Relaxed point defects in AlAs (F-43m)

Each is one defect in a periodic cell, named by the atoms that it adds and removes. Nearby atoms may have rearranged, and its site needn't be the most stable one. Unless it was free, the lattice is the bulk crystal's, which may come from another functional.

One As vacancy (Al27As26, charge -3), relaxed in r2SCAN:
53
Lattice="-8.5176 0 8.5176 0 8.5176 8.5176 -8.5176 8.5176 0" pbc="T T T"
Al -11.255 8.511 2.821
As -9.799 9.989 4.143
As -4.248 4.254 4.244
As -7.102 7.087 4.249
Al -8.538 8.496 5.643
Al -5.688 5.68 5.666
Al -14.171 8.494 5.701
Al -11.361 11.312 5.669
As -7.106 4.269 7.085
As -9.967 7.122 7.114
As -4.243 7.102 7.086
As -7.095 9.934 7.082
As -9.954 12.767 7.096
As -12.914 9.988 7.202
Al -11.228 2.832 8.52
Al -8.548 5.648 8.509
Al -14.16 5.692 8.507
Al -11.454 8.509 8.521
Al -5.664 8.515 8.515
Al -8.528 11.339 8.518
Al -11.366 14.189 8.558
Al -16.567 8.782 8.712
Al -6.344 2.637 8.845
As -7.094 7.09 9.934
As -9.984 9.936 9.936
As -4.209 9.937 9.926
As -12.895 12.699 9.852
As -7.098 12.776 9.93
As -9.842 15.677 9.861
As -9.817 4.19 10.019
As -12.872 7.162 9.997
Al -16.386 11.184 11.032
Al -14.658 8.795 11.126
Al -11.356 5.677 11.297
Al -8.528 8.516 11.349
Al -5.668 11.339 11.343
Al -11.471 11.352 11.35
Al -14.154 14.17 11.359
Al -8.549 14.212 11.356
As -12.863 9.866 12.72
As -9.97 12.747 12.744
As -9.957 7.102 12.77
As -7.096 9.933 12.781
As -15.593 12.795 12.791
As -12.732 15.64 12.753
Al -8.518 5.677 14.192
Al -11.357 8.589 14.189
Al -14.151 11.356 14.169
Al -8.55 11.356 14.22
Al -11.351 14.183 14.194
As -12.73 12.746 15.643
As -15.608 15.592 15.601
As -9.844 9.86 15.661

One As vacancy (Al27As26, charge +1), relaxed in r2SCAN:
53
Lattice="-8.5176 0 8.5176 0 8.5176 8.5176 -8.5176 8.5176 0" pbc="T T T"
Al -2.825 5.671 2.855
Al -5.577 8.435 2.931
As -4.262 4.258 4.244
As -9.92 9.929 4.234
As -7.115 7.097 4.256
Al -2.838 2.867 5.674
Al -5.653 5.667 5.683
Al -0.02 5.675 5.666
Al -8.52 8.524 5.686
Al -2.832 8.506 5.682
Al -5.683 11.359 5.685
As -7.114 4.252 7.101
As -9.94 7.102 7.085
As -4.262 7.106 7.097
As -12.794 9.928 7.11
As -7.097 9.938 7.096
As -9.928 12.775 7.099
Al -5.725 2.816 8.542
Al -8.522 5.69 8.507
Al -2.843 5.673 8.491
Al -11.34 8.524 8.507
Al -5.681 8.52 8.518
Al -0.04 8.505 8.469
Al -8.514 11.349 8.516
Al -2.856 11.36 8.51
Al -5.688 14.183 8.514
As -9.929 4.248 9.912
As -12.773 7.097 9.909
As -7.096 7.098 9.927
As -9.932 9.936 9.933
As -4.261 9.94 9.931
As -12.794 12.762 9.942
As -7.096 12.772 9.931
As -9.927 15.628 9.947
Al -8.488 2.819 11.305
Al -8.509 8.516 11.344
Al -5.681 11.349 11.349
Al -11.342 11.36 11.343
Al -8.511 14.182 11.342
Al -5.677 5.687 11.353
Al -2.853 8.52 11.353
As -9.934 7.111 12.769
As -7.1 9.937 12.766
As -12.762 9.962 12.781
As -15.605 12.762 12.755
As -9.937 12.786 12.766
As -12.776 15.617 12.772
Al -5.676 8.522 14.175
Al -8.514 11.362 14.174
Al -11.357 14.199 14.186
As -9.938 9.966 15.606
As -12.781 12.788 15.606
As -15.601 15.628 15.615

One As vacancy (Al27As26, charge -1), loosely relaxed in r2SCAN:
53
Lattice="-8.5176 0 8.5176 0 8.5176 8.5176 -8.5176 8.5176 0" pbc="T T T"
Al -8.523 5.759 2.8
Al -11.291 8.511 2.801
Al -8.06 10.942 2.914
Al -5.983 8.887 2.988
As -4.248 4.255 4.236
As -7.124 7.105 4.313
As -9.895 9.887 4.286
Al -2.833 2.842 5.669
Al -11.359 5.682 5.675
Al -5.666 5.671 5.667
Al -0.003 5.673 5.672
Al -2.836 8.499 5.672
Al -8.547 8.464 5.769
Al -5.623 11.394 5.779
As -7.145 4.25 7.022
As -4.255 7.088 7.102
As -12.813 9.893 7.055
As -7.096 9.938 7.133
As -9.938 12.775 7.103
As -9.979 7.057 7.179
Al -8.215 0.4 8.383
Al -6.108 2.482 8.41
Al -11.275 2.851 8.544
Al -8.525 5.599 8.541
Al -14.191 5.765 8.549
Al -11.426 8.512 8.547
Al -5.669 8.507 8.531
Al -8.521 11.359 8.537
Al -11.364 14.185 8.531
As -12.954 12.616 9.822
As -9.8 15.771 9.826
As -7.096 7.07 9.929
As -9.965 9.939 9.935
As -4.231 9.94 9.928
As -7.098 12.81 9.93
As -9.753 4.087 10.047
As -12.913 7.252 10.042
Al -11.34 5.664 11.322
Al -8.522 8.506 11.328
Al -11.435 11.368 11.321
Al -5.674 11.361 11.324
Al -14.192 14.122 11.326
As -7.1 9.939 12.728
As -9.986 12.833 12.677
As -12.738 15.577 12.689
As -9.936 7.088 12.758
As -15.568 12.75 12.827
As -12.754 9.98 12.86
Al -5.65 8.471 14.098
Al -8.569 11.398 14.082
As -9.953 9.983 15.521
As -15.593 15.641 15.565
As -12.731 12.832 15.707

One As vacancy (Al27As26, charge -2, atomic moments summing to 0.3 μB), loosely relaxed in r2SCAN:
53
Lattice="-8.5176 0 8.5176 0 8.5176 8.5176 -8.5176 8.5176 0" pbc="T T T"
Al -8.522 5.729 2.819
Al -11.266 8.523 2.812
As -4.25 4.249 4.248
As -9.815 9.949 4.192
As -7.101 7.096 4.287
Al -11.353 5.689 5.675
Al -5.682 5.657 5.683
Al -8.533 8.49 5.701
Al -11.359 11.328 5.674
Al -8.519 14.174 5.66
As -7.129 4.235 7.079
As -9.973 7.106 7.14
As -4.252 7.087 7.096
As -7.093 9.938 7.114
As -9.947 12.765 7.098
As -12.897 9.948 7.157
Al -8.198 0.317 8.5
Al -11.265 2.846 8.531
Al -8.533 5.641 8.518
Al -14.184 5.728 8.525
Al -11.441 8.521 8.531
Al -5.665 8.511 8.523
Al -8.524 11.351 8.527
Al -11.368 14.178 8.546
Al -6.301 2.506 8.711
As -9.824 15.718 9.847
As -7.095 7.09 9.934
As -9.969 9.94 9.935
As -4.224 9.939 9.928
As -12.926 12.664 9.855
As -7.095 12.79 9.93
As -9.786 4.15 10.014
As -12.882 7.196 10.011
Al -16.444 11.055 11.161
Al -11.349 5.661 11.31
Al -8.528 8.512 11.341
Al -14.511 8.835 11.34
Al -11.439 11.369 11.336
Al -5.669 11.351 11.336
Al -14.169 14.163 11.35
As -9.975 12.805 12.714
As -12.729 15.627 12.726
As -9.945 7.086 12.762
As -12.791 9.938 12.808
As -7.098 9.935 12.75
As -15.573 12.761 12.792
Al -8.554 11.382 14.141
Al -11.359 8.523 14.186
Al -14.15 11.38 14.242
Al -14.174 17.007 14.163
As -9.921 9.935 15.566
As -15.609 15.608 15.571
As -12.729 12.8 15.67

One As vacancy (Al27As26, charge -4, atomic moments summing to 0.4 μB), loosely relaxed in r2SCAN:
53
Lattice="-8.5176 0 8.5176 0 8.5176 8.5176 -8.5176 8.5176 0" pbc="T T T"
Al -5.671 2.842 2.834
Al -11.294 8.496 2.844
Al -8.54 5.712 2.852
As -7.076 7.14 4.204
As -9.86 9.973 4.187
As -4.258 4.28 4.251
Al -8.53 8.488 5.629
Al -8.519 2.832 5.737
Al -5.731 5.691 5.67
Al -14.17 8.49 5.711
Al -11.362 11.326 5.668
As -7.047 4.206 7.15
As -9.932 7.087 7.104
As -4.248 7.11 7.077
As -7.106 9.936 7.082
As -9.948 12.792 7.089
As -12.848 9.969 7.157
Al -11.267 2.83 8.515
Al -8.518 5.614 8.51
Al -14.166 5.71 8.492
Al -11.413 8.493 8.498
Al -5.671 8.513 8.506
Al -8.524 11.363 8.507
Al -11.366 14.205 8.563
Al -16.586 8.882 8.869
Al -14.717 11.018 8.943
As -7.095 7.089 9.935
As -9.955 9.935 9.92
As -4.238 9.932 9.937
As -12.858 12.709 9.872
As -7.096 12.79 9.929
As -9.875 15.671 9.893
As -9.851 4.195 10
As -12.842 7.157 9.964
Al -14.649 8.915 10.956
Al -16.543 11.063 10.964
Al -11.358 5.692 11.291
Al -8.526 8.515 11.354
Al -11.432 11.352 11.354
Al -14.18 14.14 11.358
As -12.865 9.884 12.693
As -15.652 12.745 12.733
As -9.953 7.109 12.778
As -7.086 9.931 12.78
As -9.938 12.742 12.768
As -12.761 15.604 12.764
Al -14.182 11.356 14.137
Al -11.36 8.615 14.186
Al -16.998 14.21 14.192
Al -11.345 14.17 14.194
As -12.756 12.744 15.62
As -15.63 15.647 15.641
As -9.846 9.87 15.687

One Al vacancy (Al26As27, charge -3), relaxed in r2SCAN:
53
Lattice="-8.5176 0 8.5176 0 8.5176 8.5176 -8.5176 8.5176 0" pbc="T T T"
As -7.112 7.108 4.222
As -9.954 9.947 4.232
As -4.265 4.279 4.255
Al -8.529 8.52 5.648
Al -5.696 5.709 5.682
Al -11.348 11.367 5.687
As -7.094 4.244 7.09
As -9.945 7.093 7.092
As -4.236 7.103 7.102
As -12.801 9.948 7.084
As -7.102 9.938 7.096
As -9.938 12.819 7.1
Al -8.521 5.649 8.517
Al -11.386 8.52 8.51
Al -5.656 8.518 8.523
Al -8.522 11.384 8.515
Al -14.268 11.288 8.593
Al -11.314 14.25 8.613
As -15.765 9.821 9.786
As -9.863 15.717 9.847
As -9.948 4.244 9.944
As -12.81 7.107 9.927
As -7.095 7.091 9.943
As -9.94 9.939 9.938
As -4.243 9.947 9.949
As -12.787 12.756 9.918
As -7.109 12.822 9.928
Al -11.352 5.709 11.345
Al -14.279 8.616 11.273
Al -16.961 11.287 11.284
Al -5.699 11.368 11.34
Al -8.623 14.253 11.301
Al -11.316 16.946 11.307
Al -8.513 8.518 11.385
Al -11.379 11.356 11.382
Al -14.185 14.161 11.372
As -9.933 7.104 12.806
As -12.776 9.896 12.78
As -7.089 9.946 12.799
As -15.639 12.756 12.768
As -9.914 12.754 12.788
As -12.777 15.619 12.778
Al -14.174 11.356 14.176
Al -11.371 14.158 14.183
Al -16.94 14.25 14.246
Al -14.245 16.947 14.242
Al -11.275 8.61 14.283
Al -8.597 11.279 14.275
As -12.766 12.754 15.64
As -15.703 15.718 15.696
As -9.781 9.802 15.777
Al -14.25 14.252 16.934
Al -11.284 11.279 16.96

One Al vacancy (Al26As27, charge -2, atomic moments summing to 0.5 μB), relaxed in r2SCAN:
53
Lattice="-8.5176 0 8.5176 0 8.5176 8.5176 -8.5176 8.5176 0" pbc="T T T"
As -7.1 7.118 4.232
As -9.928 9.964 4.235
As -4.264 4.276 4.255
Al -5.719 0.004 5.715
Al -2.843 2.839 5.675
Al -5.698 5.7 5.68
Al -8.524 8.521 5.657
As -7.096 4.248 7.095
As -9.939 7.103 7.098
As -4.249 7.11 7.087
As -7.097 9.946 7.092
As -12.8 9.965 7.112
As -9.948 12.792 7.091
Al -8.52 5.654 8.518
Al -11.378 8.52 8.514
Al -5.663 8.519 8.517
Al -8.523 11.37 8.514
Al -11.354 14.218 8.547
Al -14.287 11.297 8.606
As -15.772 9.793 9.781
As -9.945 4.248 9.942
As -12.801 7.117 9.942
As -7.099 7.101 9.937
As -9.945 9.946 9.941
As -4.249 9.965 9.925
As -12.794 12.765 9.925
As -7.102 12.794 9.937
As -9.919 15.622 9.909
Al -11.353 5.702 11.345
Al -2.803 8.52 11.312
Al -14.272 8.625 11.283
Al -16.95 11.295 11.266
Al -8.56 14.215 11.348
Al -8.519 8.518 11.373
Al -11.38 11.364 11.38
Al -5.69 11.36 11.355
Al -14.192 14.184 11.362
As -9.948 7.115 12.795
As -12.775 9.91 12.781
As -7.117 9.961 12.795
As -15.629 12.763 12.759
As -9.928 12.76 12.798
As -12.776 15.635 12.776
Al -14.175 11.364 14.176
Al -17.008 14.213 14.201
Al -11.364 14.182 14.193
Al -11.283 8.618 14.277
Al -8.606 11.291 14.291
As -12.755 12.758 15.632
As -15.633 15.613 15.629
As -9.772 9.777 15.781
Al -11.265 11.285 16.952
Al -14.204 14.212 17.003

One interstitial As atom (Al27As28, charge +1), relaxed in r2SCAN:
55
Lattice="-8.5176 0 8.5176 0 8.5176 8.5176 -8.5176 8.5176 0" pbc="T T T"
As -0.55 1.812 1.677
Al -5.64 2.818 2.832
Al -8.476 5.682 2.796
Al -11.282 8.55 2.834
Al -2.851 5.637 2.921
Al -8.799 11.629 3.561
As -7.128 7.176 4.211
As -4.28 4.246 4.306
As -10.148 9.902 4.597
Al -5.695 5.754 5.628
Al -11.305 5.645 5.664
Al -5.59 11.303 5.72
Al -8.496 8.505 5.762
Al -11.477 11.404 5.877
As -7.101 4.294 7.009
As -9.915 7.049 7.133
As -4.231 7.118 7.053
As -7.06 9.943 7.121
As -9.902 12.802 7.124
As -12.805 9.881 7.183
Al -5.612 2.976 8.401
Al -8.42 5.685 8.506
Al -2.801 5.733 8.502
Al -11.311 8.486 8.548
Al -5.619 8.521 8.508
Al -8.485 11.359 8.531
As -15.356 9.755 9.497
As -9.882 4.273 9.931
As -12.722 7.035 9.94
As -7.04 7.107 9.925
As -9.9 9.929 9.934
As -4.208 9.933 9.937
As -12.733 12.815 9.904
As -7.045 12.765 9.936
As -9.852 15.656 9.896
Al -14.172 8.51 11.3
Al -8.479 8.503 11.337
Al -11.326 11.366 11.313
Al -14.128 14.227 11.323
As -9.881 7.055 12.749
As -12.769 9.943 12.702
As -9.9 12.787 12.719
As -7.042 9.902 12.75
As -12.695 15.607 12.756
As -15.453 12.822 12.853
Al -11.354 8.489 14.087
Al -8.48 11.342 14.101
Al -16.987 14.169 14.192
Al -14.138 17.002 14.166
As -9.892 9.881 15.447
As -15.496 15.484 15.529
As -12.661 12.713 15.625
Al -8.45 8.388 16.771
Al -11.242 11.239 17.003
Al -14.11 14.117 17.022

One interstitial As atom (Al27As28, charge +3), loosely relaxed in r2SCAN:
55
Lattice="-8.5176 0 8.5176 0 8.5176 8.5176 -8.5176 8.5176 0" pbc="T T T"
Al -0.012 0.01 0.016
Al -2.806 2.806 0.042
Al -5.738 5.733 0.04
Al -2.81 0.03 2.815
Al -0.035 2.806 2.812
Al -8.506 5.727 2.812
Al -5.739 8.504 2.809
Al -5.679 2.863 2.865
Al -2.861 5.686 2.864
As -4.271 4.279 4.273
As -7.109 7.107 4.283
As -9.956 9.957 4.282
Al -5.731 0.034 5.733
Al -8.505 2.812 5.734
Al -2.862 2.863 5.681
Al -5.682 5.684 5.684
Al -0.034 5.733 5.741
Al -8.535 8.529 5.657
Al -2.804 8.503 5.744
Al -11.252 5.8 5.803
Al -5.814 11.238 5.82
As -7.109 4.289 7.111
As -4.281 7.107 7.113
As -12.78 9.959 7.104
As -9.956 12.781 7.103
As -9.897 7.175 7.172
As -7.181 9.882 7.184
Al -5.73 2.812 8.507
Al -8.531 5.659 8.531
Al -2.806 5.727 8.509
Al -11.408 8.536 8.532
Al -5.653 8.529 8.538
Al -8.536 11.404 8.538
As -7.172 7.175 9.897
As -15.638 9.944 9.939
As -9.897 9.894 9.897
As -12.782 12.782 9.936
As -9.939 15.638 9.943
As -9.951 4.289 9.957
As -12.781 7.109 9.956
As -4.28 9.955 9.96
As -7.102 12.781 9.96
Al -5.801 5.801 11.25
Al -11.259 11.264 11.261
Al -8.532 8.536 11.409
As -9.951 7.108 12.783
As -12.789 9.934 12.796
As -7.104 9.958 12.781
As -15.639 12.777 12.805
As -12.811 12.761 12.817
As -9.936 12.782 12.788
As -12.79 15.639 12.795
As -9.936 9.945 15.643
As -12.798 12.779 15.646
As -15.636 15.643 15.641

One interstitial As atom (Al27As28, charge -1), loosely relaxed in r2SCAN:
55
Lattice="-8.5176 0 8.5176 0 8.5176 8.5176 -8.5176 8.5176 0" pbc="T T T"
Al -0.126 0.24 0.121
As -4.227 4.231 4.227
As -7.076 7.071 4.208
As -9.92 9.91 4.23
Al -5.511 0.233 5.513
Al -8.498 2.884 5.647
Al -5.635 5.673 5.637
Al -8.502 8.478 5.641
Al -11.326 11.326 5.653
Al -5.654 11.311 5.659
As -9.924 12.691 7.039
As -7.073 4.286 7.075
As -9.935 7.075 7.07
As -4.208 7.072 7.077
As -7.073 9.874 7.075
As -12.725 9.987 7.112
As -7.963 15.201 7.964
Al -5.646 2.884 8.5
Al -8.508 5.676 8.513
Al -11.35 8.487 8.496
Al -5.64 8.479 8.505
Al -8.492 11.31 8.492
Al -11.287 14.156 8.483
As -9.915 4.23 9.92
As -12.778 7.062 9.888
As -7.068 7.076 9.94
As -9.918 9.902 9.919
As -4.228 9.909 9.923
As -15.553 9.99 9.936
As -7.034 12.688 9.92
As -12.743 12.781 9.929
As -9.975 15.598 9.978
Al -11.331 5.662 11.331
Al -14.17 8.489 11.314
Al -17.012 11.323 11.343
Al -11.333 11.331 11.333
Al -5.651 11.325 11.326
Al -8.477 14.153 11.285
Al -11.331 17.023 11.337
Al -8.496 8.489 11.352
Al -14.188 14.157 11.385
As -12.749 9.903 12.748
As -7.111 9.987 12.728
As -15.629 12.691 12.748
As -9.925 12.781 12.74
As -12.693 15.601 12.697
As -9.89 7.063 12.778
Al -11.315 8.49 14.17
Al -16.962 14.196 14.23
Al -11.378 14.156 14.189
As -14.715 15.198 14.711
As -9.939 9.992 15.552
As -12.738 12.688 15.632
Al -11.338 11.324 17.018
Al -14.226 14.195 16.955

One interstitial As atom (Al27As28, charge -3), relaxed in r2SCAN:
55
Lattice="-8.5176 0 8.5176 0 8.5176 8.5176 -8.5176 8.5176 0" pbc="T T T"
Al -2.865 2.862 0.031
Al -5.701 5.676 0.057
Al -2.833 0.056 2.84
Al -8.457 5.676 2.823
Al -5.688 8.455 2.832
Al -0.026 2.86 2.868
As -4.26 4.274 4.258
As -7.114 7.108 4.261
As -9.927 9.945 4.266
Al -8.495 2.868 5.649
Al -5.682 0.059 5.685
Al -5.689 5.692 5.69
Al -0.053 5.672 5.7
Al -8.533 8.496 5.695
Al -2.837 8.463 5.682
Al -11.35 11.368 5.686
As -7.11 4.262 7.109
As -9.974 7.052 7.062
As -4.256 7.105 7.118
As -12.77 9.946 7.109
As -7.096 9.915 7.102
As -9.924 12.768 7.116
Al -8.523 0.044 8.513
Al -5.657 2.858 8.489
Al -8.513 5.706 8.525
Al -2.817 5.673 8.47
Al -11.34 8.497 8.505
Al -5.695 8.491 8.54
Al -8.517 11.331 8.52
As -12.73 12.788 9.746
As -9.926 4.26 9.93
As -12.777 7.107 9.919
As -9.936 9.917 9.942
As -4.265 9.942 9.931
As -7.115 12.767 9.92
As -9.927 15.638 9.934
As -7.047 7.043 9.993
As -15.602 9.96 9.954
Al -11.347 5.692 11.346
Al -8.499 8.493 11.344
Al -5.688 11.367 11.349
Al -11.395 11.347 11.389
Al -14.096 14.127 11.453
As -9.755 12.805 12.722
As -9.922 7.105 12.781
As -12.786 9.679 12.77
As -7.109 9.946 12.773
As -12.765 12.683 12.793
As -15.8 12.791 12.829
As -12.775 15.836 12.782
Al -11.444 14.142 14.12
Al -14.161 11.346 14.168
As -9.961 9.97 15.593
As -15.623 15.639 15.623
As -12.829 12.799 15.814

One interstitial As atom (Al27As28, charge +2, atomic moments summing to 0.5 μB), loosely relaxed in r2SCAN:
55
Lattice="-8.5176 0 8.5176 0 8.5176 8.5176 -8.5176 8.5176 0" pbc="T T T"
Al -0.014 0.023 0.015
Al -2.828 2.812 0.076
Al -5.727 5.729 0.083
Al -0.063 2.812 2.834
Al -8.474 5.729 2.822
Al -5.675 2.84 2.874
Al -2.869 5.705 2.873
As -4.273 4.276 4.275
As -7.095 7.141 4.277
As -9.973 9.924 4.277
Al -8.481 2.816 5.716
Al -2.87 2.84 5.675
Al -5.677 5.706 5.677
Al -0.071 5.73 5.73
Al -8.539 8.525 5.676
Al -11.268 5.699 5.807
Al -5.81 11.319 5.828
As -7.1 4.3 7.097
As -4.278 7.143 7.093
As -12.788 9.923 7.087
As -9.968 12.77 7.092
As -9.912 7.137 7.155
As -7.168 9.9 7.173
Al -5.715 2.815 8.474
Al -8.531 5.661 8.536
Al -2.817 5.73 8.467
Al -11.392 8.527 8.526
Al -5.671 8.523 8.544
Al -8.533 11.403 8.534
As -12.766 12.784 9.846
As -7.148 7.134 9.919
As -9.895 9.901 9.898
As -15.642 9.975 9.937
As -9.927 15.616 9.927
As -9.962 4.298 9.972
As -12.786 7.143 9.975
As -4.274 9.92 9.98
As -7.095 12.77 9.975
Al -11.25 11.325 11.244
Al -5.787 5.696 11.264
Al -14.241 8.561 11.344
Al -11.33 17.012 11.338
Al -8.522 8.525 11.395
As -9.97 7.142 12.79
As -7.088 9.924 12.792
As -12.792 10.002 12.79
As -15.718 12.782 12.819
As -12.8 12.817 12.791
As -9.865 12.788 12.773
As -12.784 15.599 12.796
Al -11.342 8.563 14.24
Al -14.244 17.012 14.248
As -9.938 9.975 15.645
As -12.809 12.786 15.737
As -15.65 15.617 15.657

One interstitial As atom (Al27As28, charge -2, atomic moments summing to 0.5 μB), relaxed in r2SCAN:
55
Lattice="-8.5176 0 8.5176 0 8.5176 8.5176 -8.5176 8.5176 0" pbc="T T T"
Al -2.856 2.856 0.031
Al -5.711 5.679 0.061
Al -2.822 0.086 2.831
Al -5.701 8.427 2.823
Al -8.508 11.373 2.866
As -4.26 4.266 4.26
As -7.13 7.081 4.262
As -9.912 9.961 4.267
Al -5.695 0.086 5.693
Al -5.692 5.678 5.687
Al -2.826 8.434 5.688
Al -8.531 8.5 5.69
Al -11.35 11.363 5.686
Al -8.524 14.184 5.698
As -7.121 4.255 7.096
As -9.96 7.069 7.079
As -4.268 7.091 7.116
As -7.098 9.912 7.107
As -12.767 9.952 7.114
As -9.915 12.772 7.098
Al -8.525 0.034 8.513
Al -5.669 2.849 8.487
Al -8.511 5.695 8.526
Al -2.812 5.673 8.465
Al -11.347 8.502 8.506
Al -5.689 8.495 8.54
Al -8.517 11.332 8.52
As -12.733 12.781 9.765
As -9.917 4.255 9.942
As -12.767 7.093 9.921
As -9.932 9.912 9.938
As -4.27 9.951 9.925
As -7.124 12.773 9.939
As -9.943 15.643 9.928
As -7.057 7.057 9.98
As -15.598 9.947 9.95
Al -8.507 14.192 11.336
Al -11.346 5.678 11.35
Al -8.499 8.495 11.35
Al -11.424 11.288 11.367
Al -5.688 11.364 11.351
Al -14.069 14.193 11.422
As -9.848 12.798 12.729
As -9.907 7.079 12.777
As -12.785 9.672 12.769
As -7.125 9.961 12.772
As -15.699 12.783 12.821
As -12.755 12.759 12.796
As -12.772 15.887 12.784
Al -14.131 11.287 14.188
Al -8.531 11.379 14.168
Al -11.463 14.213 14.157
As -9.968 9.956 15.596
As -15.614 15.642 15.626
As -12.828 12.795 15.795

One interstitial Al atom (Al28As27, charge +3), loosely relaxed in r2SCAN:
55
Lattice="-8.5176 0 8.5176 0 8.5176 8.5176 -8.5176 8.5176 0" pbc="T T T"
Al -0.069 0.061 0.072
Al -2.763 2.753 0.082
Al -5.672 5.68 0.153
Al -2.772 0.061 2.775
Al -0.078 2.754 2.767
Al -5.675 2.855 2.858
Al -8.502 5.679 2.86
Al -2.86 5.67 2.863
Al -5.685 8.495 2.865
As -4.262 4.259 4.266
As -7.093 7.088 4.269
As -9.939 9.929 4.293
Al -5.681 0.155 5.68
Al -8.505 2.854 5.685
Al -2.854 2.854 5.679
Al -11.211 5.678 5.689
Al -5.679 5.668 5.682
Al -0.15 5.683 5.673
Al -8.497 8.494 5.677
Al -2.863 8.496 5.685
Al -5.679 11.212 5.681
As -7.097 4.258 7.098
As -9.919 7.124 7.128
As -4.266 7.089 7.094
As -7.118 9.922 7.12
As -12.753 9.959 7.126
As -9.953 12.761 7.117
Al -5.683 2.854 8.506
Al -8.5 5.669 8.5
Al -2.857 5.679 8.503
Al -11.345 8.532 8.533
Al -5.675 8.495 8.497
Al -8.522 11.356 8.524
As -9.938 4.289 9.942
As -7.129 7.127 9.917
As -15.587 9.93 9.941
As -4.291 9.929 9.942
As -9.94 9.956 9.937
As -12.762 12.761 9.924
As -9.939 15.587 9.941
As -12.75 7.125 9.962
As -7.115 12.76 9.957
Al -5.689 5.682 11.21
Al -8.533 8.535 11.344
Al -11.355 11.355 11.354
As -9.96 7.128 12.749
As -12.759 9.923 12.76
As -7.126 9.96 12.752
As -15.615 12.778 12.781
As -9.924 12.76 12.762
As -12.79 15.604 12.792
Al -14.199 14.194 14.201
As -9.937 9.93 15.588
As -12.776 12.775 15.621
As -15.605 15.607 15.608

One interstitial Al atom (Al28As27, charge +2, atomic moments summing to 0.4 μB), relaxed in r2SCAN:
55
Lattice="-8.5176 0 8.5176 0 8.5176 8.5176 -8.5176 8.5176 0" pbc="T T T"
Al -0.079 0.055 0.087
Al -2.778 2.766 0.066
Al -5.683 5.685 0.124
Al -2.754 0.055 2.766
Al -0.062 2.76 2.781
Al -5.674 2.844 2.854
Al -8.507 5.681 2.854
Al -2.855 5.671 2.857
Al -5.687 8.503 2.857
As -4.262 4.258 4.265
As -7.094 7.092 4.268
As -9.934 9.937 4.282
Al -5.682 0.087 5.679
Al -8.508 2.844 5.686
Al -2.85 2.844 5.677
Al -11.238 5.685 5.677
Al -5.679 5.671 5.683
Al -0.118 5.685 5.682
Al -8.505 8.504 5.675
Al -2.854 8.504 5.689
Al -5.682 11.231 5.679
As -7.097 4.258 7.098
As -9.922 7.12 7.121
As -4.264 7.094 7.097
As -12.767 9.949 7.112
As -7.116 9.923 7.118
As -9.956 12.764 7.114
Al -5.685 2.845 8.509
Al -8.505 5.671 8.506
Al -2.851 5.682 8.51
Al -11.353 8.53 8.525
Al -5.672 8.504 8.508
Al -8.524 11.358 8.525
As -9.938 4.284 9.941
As -7.121 7.121 9.923
As -15.596 9.936 9.944
As -9.941 9.948 9.938
As -4.278 9.936 9.939
As -12.766 12.764 9.922
As -9.937 15.593 9.942
As -12.758 7.12 9.958
As -7.113 12.762 9.958
Al -5.681 5.685 11.243
Al -8.528 8.532 11.351
Al -11.355 11.358 11.353
As -9.956 7.122 12.758
As -12.761 9.923 12.762
As -7.114 9.949 12.765
As -15.633 12.762 12.764
As -9.921 12.762 12.764
As -12.757 15.628 12.757
Al -14.201 14.203 14.196
As -9.941 9.936 15.6
As -12.764 12.765 15.632
As -15.638 15.628 15.641
